Relaxed structures: P213 OsSi(100) on P-4m2 HgCdTe2(001) [zincblende (100)]

2 cells of OsSi(100) on 2 of HgCdTe2(001), with [01-1] along [110]; the film is strained by −2.9% and −2.9% in the plane and +4.3% along its normal. The learned potential PET-MAD placed the film on the substrate, for up to three pairs of terminations. DFT then relaxed up to 6 Å on each side of the interface, with the rest of the substrate held and the rest of the film rigid, and the same atoms of each slab alone.

The strained slab of P213 OsSi(100) alone (40 Os and 40 Si atoms), relaxed in r2SCAN+rVV10:
80
Lattice="4.6089 4.6089 0 -4.6089 4.6089 0 0 0 36" pbc="T T F"
Si -0.924 2.236 6.503
Si -0.924 6.845 6.503
Os -1.787 4.535 6.571
Os 2.822 4.535 6.571
Si -4.118 4.569 7.066
Si 0.491 4.569 7.066
Os 1.391 2.323 7.48
Os 1.391 6.932 7.48
Os -0.792 1.243 8.826
Os -0.792 5.852 8.826
Si -1.752 3.646 8.887
Si 2.857 3.646 8.887
Si -3.17 5.966 9.709
Si 1.439 5.966 9.709
Os 0.45 3.512 9.951
Os 0.45 8.121 9.951
Os -1.859 4.675 11.225
Os 2.75 4.675 11.225
Si -0.919 2.244 11.425
Si -0.919 6.853 11.425
Si -4.071 4.54 12.181
Si 0.538 4.54 12.181
Os 1.491 2.383 12.426
Os 1.491 6.992 12.426
Os -0.811 1.19 13.678
Os -0.811 5.799 13.678
Si -1.77 3.642 13.925
Si 2.839 3.642 13.925
Si -3.222 5.95 14.658
Si 1.387 5.95 14.658
Os 0.429 3.498 14.899
Os 0.429 8.107 14.899
Os -1.873 4.688 16.155
Os 2.736 4.688 16.155
Si -0.92 2.239 16.398
Si -0.92 6.848 16.398
Si -4.071 4.54 17.13
Si 0.538 4.54 17.13
Os 1.491 2.383 17.375
Os 1.491 6.992 17.375
Os -0.811 1.19 18.627
Os -0.811 5.799 18.627
Si -1.77 3.642 18.874
Si 2.839 3.642 18.874
Si -3.222 5.95 19.607
Si 1.387 5.95 19.607
Os 0.429 3.498 19.848
Os 0.429 8.107 19.848
Os -1.873 4.688 21.104
Os 2.736 4.688 21.104
Si -0.92 2.239 21.347
Si -0.92 6.848 21.347
Si -4.071 4.54 22.079
Si 0.538 4.54 22.079
Os 1.491 2.383 22.324
Os 1.491 6.992 22.324
Os -0.811 1.19 23.576
Os -0.811 5.799 23.576
Si -1.77 3.642 23.823
Si 2.839 3.642 23.823
Si -3.222 5.95 24.556
Si 1.387 5.95 24.556
Os 0.436 3.513 24.771
Os 0.436 8.122 24.771
Os -1.86 4.665 26.045
Os 2.748 4.665 26.045
Si -0.897 2.218 26.26
Si -0.897 6.827 26.26
Si -4.081 4.549 27.057
Si 0.528 4.549 27.057
Os 1.488 2.337 27.158
Os 1.488 6.945 27.158
Os -0.902 1.3 28.503
Os -0.903 5.909 28.503
Si -1.784 3.687 28.769
Si 2.824 3.687 28.769
Os 0.551 3.611 29.411
Si -3.199 5.9 29.449
Si 1.41 5.9 29.449
Os 0.551 8.22 29.411
